Relaxed crystal structures

Ba2VO(AsO4)2 (P21), relaxed in r2SCAN+U:
{"group": "P2_1", "cell": {"a": 8.434, "b": 5.859, "c": 9.455, "beta": 115.48}, "sites": [["Ba", "2a", 0.2898, 0.75, 0.4148], ["Ba", "2a", 0.3095, 0.221, 0.7676], ["V", "2a", 0.0162, 0.9706, 0.0104], ["As", "2a", 0.5872, 0.7561, 0.8072], ["As", "2a", 0.9973, 0.7458, 0.6885], ["O", "2a", 0.5329, 0.9728, 0.6789], ["O", "2a", 0.5255, 0.512, 0.7063], ["O", "2a", 0.5047, 0.8096, 0.9345], ["O", "2a", 0.8191, 0.7405, 0.9162], ["O", "2a", 0.7896, 0.7391, 0.5525], ["O", "2a", 0.1454, 0.7613, 0.6162], ["O", "2a", 0.0257, 0.9855, 0.8037], ["O", "2a", 0.0368, 0.5052, 0.8043], ["O", "2a", 0.1523, 0.7513, 0.0801]]}

Ba3GaO3(BO3) (P-3), no spin, relaxed in r2SCAN+U:
{"group": "P-3", "cell": {"a": 9.69, "c": 4.915}, "sites": [["Ba", "6g", 0.0347, 0.3378, 0.2293], ["Ga", "1a", 0, 0, 0], ["Ga", "1b", 0, 0, 0.5], ["B", "2d", "1/3", "2/3", 0.0956], ["O", "6g", 0.0183, 0.1725, 0.7507], ["O", "6g", 0.1855, 0.6571, 0.0997]]}

Ba3VO3(BO3) (P-1), relaxed in r2SCAN+U:
{"group": "P-1", "cell": {"a": 4.784, "b": 9.704, "c": 9.729, "alpha": 60.25, "beta": 89.93, "gamma": 89.96}, "sites": [["Ba", "2i", 0.2315, 0.3407, 0.6922], ["Ba", "2i", 0.2325, 0.9663, 0.3377], ["Ba", "2i", 0.236, 0.6934, 0.9712], ["V", "1a", 0, 0, 0], ["V", "1d", 0.5, 0, 0], ["B", "2i", 0.114, 0.6682, 0.6687], ["O", "2i", 0.1065, 0.6584, 0.531], ["O", "2i", 0.1208, 0.53, 0.8152], ["O", "2i", 0.1253, 0.8156, 0.6595], ["O", "2i", 0.2494, 0.1572, 0.0168], ["O", "2i", 0.2492, 0.8194, 0.1625], ["O", "2i", 0.2502, 0.0199, 0.8256]]}

Ba3VSiO7 (P21), relaxed in r2SCAN+U:
{"group": "P2_1", "cell": {"a": 9.483, "b": 5.09, "c": 9.672, "beta": 119.3}, "sites": [["Ba", "2a", 0.1091, 0, 0.2142], ["Ba", "2a", 0.2818, 0.0038, 0.8954], ["Ba", "2a", 0.3908, 0.5119, 0.6084], ["V", "2a", 0.0527, 0.1514, 0.5122], ["Si", "2a", 0.334, 0.5484, 0.1658], ["O", "2a", 0.0198, 0.44, 0.3695], ["O", "2a", 0.1077, 0.44, 0.6594], ["O", "2a", 0.1542, 0.6569, 0.0335], ["O", "2a", 0.2304, 0.0134, 0.5497], ["O", "2a", 0.3358, 0.2276, 0.1649], ["O", "2a", 0.3729, 0.6595, 0.3404], ["O", "2a", 0.4664, 0.6671, 0.1195]]}

Ba3VO3(BO3) (P21), relaxed in r2SCAN+U:
{"group": "P2_1", "cell": {"a": 9.1, "b": 4.73, "c": 9.503, "beta": 118.41}, "sites": [["Ba", "2a", 0.0971, 0.0093, 0.2241], ["Ba", "2a", 0.2785, 0.0001, 0.867], ["Ba", "2a", 0.38, 0.5421, 0.5943], ["V", "2a", 0.0018, 0.268, 0.5006], ["B", "2a", 0.3302, 0.5326, 0.1628], ["O", "2a", 0.0447, 0.5194, 0.3541], ["O", "2a", 0.15, 0.5143, 0.6922], ["O", "2a", 0.1795, 0.6389, 0.0445], ["O", "2a", 0.1938, 0.0199, 0.5431], ["O", "2a", 0.3836, 0.6043, 0.3216], ["O", "2a", 0.4283, 0.3569, 0.1241]]}

Ba3GaO3(BO3) (P21), no spin, relaxed in r2SCAN+U:
{"group": "P2_1", "cell": {"a": 9.019, "b": 4.876, "c": 9.404, "beta": 118.62}, "sites": [["Ba", "2a", 0.0987, 0.0093, 0.2243], ["Ba", "2a", 0.2781, 0.002, 0.8626], ["Ba", "2a", 0.381, 0.5549, 0.5916], ["Ga", "2a", 0.0055, 0.2723, 0.5015], ["B", "2a", 0.3297, 0.5431, 0.1604], ["O", "2a", 0.0476, 0.5235, 0.3565], ["O", "2a", 0.1452, 0.5201, 0.6841], ["O", "2a", 0.181, 0.657, 0.0403], ["O", "2a", 0.1915, 0.0215, 0.5411], ["O", "2a", 0.3892, 0.6242, 0.3201], ["O", "2a", 0.4201, 0.3523, 0.1222]]}

Ba3VO3(BO3) (P21), relaxed in r2SCAN:
{"group": "P2_1", "cell": {"a": 9.137, "b": 4.678, "c": 9.519, "beta": 118.46}, "sites": [["Ba", "2a", 0.0974, 0.0093, 0.2246], ["Ba", "2a", 0.2776, -0.0004, 0.8681], ["Ba", "2a", 0.3792, 0.5387, 0.5952], ["V", "2a", 0.0016, 0.2668, 0.5006], ["B", "2a", 0.3308, 0.5289, 0.1636], ["O", "2a", 0.0444, 0.5181, 0.3539], ["O", "2a", 0.1493, 0.5129, 0.693], ["O", "2a", 0.1786, 0.63, 0.0457], ["O", "2a", 0.1938, 0.0191, 0.5444], ["O", "2a", 0.3829, 0.5969, 0.3225], ["O", "2a", 0.4316, 0.3612, 0.1242]]}

Ba3VO3(BO3) (P-1), relaxed in r2SCAN+U:
{"group": "P-1", "cell": {"a": 9.237, "b": 4.73, "c": 9.614, "alpha": 89.14, "beta": 120.01, "gamma": 89.61}, "sites": [["Ba", "2i", 0.0966, 0.7073, 0.7245], ["Ba", "2i", 0.2803, 0.7615, 0.3669], ["Ba", "2i", 0.3781, 0.2314, 0.0928], ["V", "1a", 0, 0, 0], ["V", "1c", 0, 0.5, 0], ["B", "2i", 0.3345, 0.264, 0.6645], ["O", "2i", 0.0445, 0.2562, 0.8531], ["O", "2i", 0.1493, 0.2372, 0.1896], ["O", "2i", 0.1875, 0.3887, 0.544], ["O", "2i", 0.1919, 0.7436, 0.0427], ["O", "2i", 0.3835, 0.3097, 0.8245], ["O", "2i", 0.4334, 0.0977, 0.6265]]}

Ba3VO3(BO3) (P21), relaxed in r2SCAN+U:
{"group": "P2_1", "cell": {"a": 10.077, "b": 4.175, "c": 9.868, "beta": 116.63}, "sites": [["Ba", "2a", 0.0934, -0.0238, 0.2155], ["Ba", "2a", 0.2988, 1.0093, 0.8937], ["Ba", "2a", 0.43, 0.6368, 0.6121], ["V", "2a", 0.1174, 0.3241, 0.5429], ["B", "2a", 0.317, 0.5425, 0.1545], ["O", "2a", -0.0089, 0.5696, 0.3693], ["O", "2a", 0.2492, 0.5142, 0.7276], ["O", "2a", 0.1689, 0.4933, 0.0505], ["O", "2a", 0.2523, 0.1314, 0.4898], ["O", "2a", 0.3502, 0.656, 0.2979], ["O", "2a", 0.4305, 0.4801, 0.1158]]}

Ba3VO3(BO3) (P21/c), relaxed in r2SCAN+U:
{"group": "P2_1/c", "cell": {"a": 9.393, "b": 4.721, "c": 18.353, "beta": 117.77}, "sites": [["Ba", "4e", 0.7271, 0.7573, 0.8165], ["Ba", "4e", 0.6304, 0.2528, 0.9564], ["Ba", "4e", 0.0986, 0.285, 0.8578], ["V", "2a", 0, 0, 0], ["V", "2c", 0, 0.5, 0], ["B", "4e", 0.6638, 0.2896, 0.6686], ["O", "4e", 0.8559, 0.2528, 0.9063], ["O", "4e", 0.1947, 0.2534, 0.0205], ["O", "4e", 0.5466, 0.4157, 0.6837], ["O", "4e", 0.0462, 0.7542, 0.9259], ["O", "4e", 0.8255, 0.3314, 0.7235], ["O", "4e", 0.6213, 0.1273, 0.5984]]}
